Relaxed structures: Zn0.125Cd0.875Se/Zn0.3125Cd0.6875Se on Zn0.25Cd0.75Se(001)

Each layer is strained to the substrate's lattice, and an alloy is one quasirandom cell.

Bulk Zn0.3125Cd0.6875Se, strained in its (001) plane (11 Cd, 16 Se and 5 Zn atoms), relaxed in r2SCAN+rVV10:
32
Lattice="8.4825 0 0 0 8.4825 0 0 0 11.849" pbc="T T T"
Zn 4.242 0.048 0.737
Zn 8.481 0.041 0.739
Zn 0 4.199 0.741
Cd 4.256 4.201 0.741
Se 2.122 0.007 2.021
Se 6.361 0.124 2.078
Se 2.013 4.243 2.117
Se 6.478 4.127 2.177
Cd 2.11 2.095 3.619
Zn 6.386 2.099 3.579
Cd 2.105 6.395 3.611
Cd 6.379 6.393 3.582
Se 4.364 2.123 5.008
Se 8.368 2.108 5.042
Se 4.238 6.359 5.148
Se 0.003 6.361 5.181
Cd 0.01 0.043 6.665
Cd 4.223 0.049 6.653
Cd 0.011 4.186 6.676
Cd 4.226 4.191 6.664
Se 6.361 0.002 8.181
Se 6.357 4.238 8.213
Se 2.109 0.119 8.259
Se 2.12 4.116 8.291
Zn 2.094 2.099 9.726
Cd 6.387 2.104 9.748
Cd 2.089 6.374 9.722
Cd 6.389 6.378 9.738
Se 4.129 2.013 11.118
Se 0.109 2.12 11.214
Se 4.245 6.476 11.25
Se 8.472 6.36 11.347

A superlattice of the two layers (35 Cd, 48 Se and 13 Zn atoms), relaxed in r2SCAN:
96
Lattice="8.4825 0 0 0 8.4825 0 0 0 36.1892" pbc="T T T"
Cd 4.302 0.049 0.736
Cd 4.313 4.184 0.71
Cd 8.42 4.192 0.718
Zn 8.417 0.051 0.782
Se 2.019 0.034 2.116
Se 2.13 4.219 2.194
Se 6.459 0.122 2.302
Se 6.361 4.12 2.383
Cd 2.107 6.388 3.703
Cd 2.114 2.102 3.774
Zn 6.384 2.103 3.803
Cd 6.374 6.383 3.771
Se 4.35 2.108 5.226
Se 8.385 2.12 5.25
Se 0.022 6.36 5.327
Se 4.22 6.364 5.303
Cd 4.253 0.016 6.86
Cd 8.472 0.02 6.865
Cd 4.256 4.215 6.864
Cd 8.474 4.219 6.873
Se 2.121 0.005 8.433
Se 2.118 4.238 8.455
Se 6.37 4.242 8.475
Se 6.363 8.48 8.452
Cd 2.097 2.109 10.033
Cd 6.388 2.107 10.041
Cd 2.093 6.377 10.048
Cd 6.384 6.375 10.049
Se 4.24 2.127 11.575
Se 4.246 6.352 11.602
Se 0.004 2.025 11.66
Se 8.471 6.469 11.689
Zn 8.471 0.023 13.109
Cd 8.467 4.233 13.144
Cd 4.264 0.012 13.158
Cd 4.266 4.225 13.175
Se 1.992 8.47 14.541
Se 6.501 0.108 14.611
Se 2.115 4.262 14.705
Se 6.376 4.129 14.774
Zn 6.422 2.066 16.139
Cd 6.414 6.413 16.135
Cd 2.07 2.07 16.172
Cd 2.053 6.423 16.226
Se 4.367 1.982 17.518
Se 8.361 2.108 17.683
Se 4.269 6.492 17.674
Se 8.434 6.366 17.839
Zn 4.298 0.049 19.046
Cd 4.299 4.189 18.994
Zn 8.427 0.043 19.085
Zn 8.42 4.191 19.075
Se 2.132 0.036 20.294
Se 2.026 4.22 20.365
Se 6.352 0.105 20.481
Se 6.45 4.136 20.555
Cd 2.113 2.105 21.941
Cd 2.108 6.391 21.875
Zn 6.378 2.102 21.957
Cd 6.37 6.383 21.989
Se 4.345 2.122 23.378
Se 8.383 2.108 23.4
Se 0.042 6.36 23.525
Se 4.197 6.36 23.505
Cd 0.018 0.037 25.037
Cd 4.216 0.044 25.031
Cd 0.019 4.19 25.044
Cd 4.219 4.195 25.037
Se 6.363 0.001 26.567
Se 6.359 4.241 26.589
Se 2.111 0.117 26.658
Se 2.121 4.117 26.679
Zn 2.102 2.104 28.126
Cd 6.387 2.11 28.148
Cd 2.098 6.369 28.129
Cd 6.388 6.374 28.14
Se 4.129 2.034 29.546
Se 0.117 2.132 29.623
Se 4.248 6.457 29.678
Se 8.478 6.352 29.755
Zn 0.016 0.042 30.991
Zn 4.232 0.047 30.997
Zn 0.018 4.201 31.033
Cd 4.242 4.201 31.079
Se 2.117 -0.001 32.311
Se 6.373 0.129 32.317
Se 6.505 4.119 32.483
Se 1.992 4.255 32.477
Cd 6.412 6.421 33.839
Cd 2.071 2.068 33.95
Zn 6.419 2.065 33.865
Cd 2.056 6.429 33.982
Se 4.379 2.108 35.258
Se 8.347 1.985 35.422
Se 4.28 6.367 35.407
Se 8.421 6.495 35.572
